Relaxed structures: La2ZnPtO6

In La2ZnPtO6, every Pt atom was replaced by Ti or Hf. Each began in the structure of La2ZnPtO6, and the atoms and the lattice relaxed within its symmetry.

La2ZnPtO6 (R-3), relaxed in PBEsol+U (VASP):
{"group": "R-3", "cell": {"a": 5.631, "c": 13.09}, "sites": [["La", "6c", 0, 0, 0.2497], ["O", "18f", 0.0017, 0.5789, 0.7499], ["Pt", "3b", 0, 0, 0.5], ["Zn", "3a", 0, 0, 0]]}

La2ZnTiO6 (R-3), relaxed in PBEsol+U (VASP):
{"group": "R-3", "cell": {"a": 5.551, "c": 13.296}, "sites": [["La", "6c", 0, 0, 0.2489], ["O", "18f", 0.0065, 0.4324, 0.2494], ["Ti", "3b", 0, 0, 0.5], ["Zn", "3a", 0, 0, 0]]}

La2ZnTiO6 (R-3), relaxed in HSE06 (VASP):
{"group": "R-3", "cell": {"a": 5.621, "c": 13.434}, "sites": [["La", "6c", 0, 0, 0.2504], ["O", "18f", 0.0156, 0.4301, 0.2484], ["Ti", "3b", 0, 0, 0.5], ["Zn", "3a", 0, 0, 0]]}

La2ZnHfO6 (R-3), unstable to distortion according to a learned potential, relaxed in PBEsol (our DFT code):
{"group": "R-3", "cell": {"a": 5.741, "c": 13.653}, "sites": [["Hf", "3b", 0, 0, 0.5], ["La", "6c", 0, 0, 0.2464], ["O", "18f", 0.003, 0.4102, 0.2494], ["Zn", "3a", 0, 0, 0]]}

La2ZnHfO6 (R-3), unstable to distortion according to a learned potential, relaxed in PBEsol+U (VASP):
{"group": "R-3", "cell": {"a": 5.675, "c": 13.535}, "sites": [["Hf", "3b", 0, 0, 0.5], ["La", "6c", 0, 0, 0.2463], ["O", "18f", 0.002, 0.5851, 0.7501], ["Zn", "3a", 0, 0, 0]]}

La2ZnHfO6 (R-3), unstable to distortion according to a learned potential, relaxed in HSE06 (VASP):
{"group": "R-3", "cell": {"a": 5.752, "c": 13.762}, "sites": [["Hf", "3b", 0, 0, 0.5], ["La", "6c", 0, 0, 0.2479], ["O", "18f", 0.006, 0.4118, 0.2492], ["Zn", "3a", 0, 0, 0]]}

La2ZnHfO6 (R-3), held on the lattice of La2ZnPtO6, relaxed in r2SCAN (our DFT code):
{"group": "R-3", "cell": {"a": 5.709, "c": 13.306}, "sites": [["Hf", "3b", 0, 0, 0.5], ["La", "6c", 0, 0, 0.2464], ["O", "18f", 0.0021, 0.4129, 0.2502], ["Zn", "3a", 0, 0, 0]]}

La2ZnHfO6 (R-3), held on the lattice of La2ZnPtO6, relaxed in PBEsol (our DFT code):
{"group": "R-3", "cell": {"a": 5.695, "c": 13.145}, "sites": [["Hf", "3b", 0, 0, 0.5], ["La", "6c", 0, 0, 0.2454], ["O", "18f", 0.0017, 0.4103, 0.2503], ["Zn", "3a", 0, 0, 0]]}

La2ZnHfO6 (R-3), held on the lattice of La2ZnPtO6, relaxed in PBEsol+U (VASP):
{"group": "R-3", "cell": {"a": 5.63, "c": 13.091}, "sites": [["Hf", "3b", 0, 0, 0.5], ["La", "6c", 0, 0, 0.2456], ["O", "18f", 0.0036, 0.5847, 0.7493], ["Zn", "3a", 0, 0, 0]]}

La2ZnHfO6 (R-3), held on the lattice of La2ZnPtO6, relaxed in HSE06 (VASP):
{"group": "R-3", "cell": {"a": 5.705, "c": 13.308}, "sites": [["Hf", "3b", 0, 0, 0.5], ["La", "6c", 0, 0, 0.2465], ["O", "18f", 0.0041, 0.412, 0.2499], ["Zn", "3a", 0, 0, 0]]}
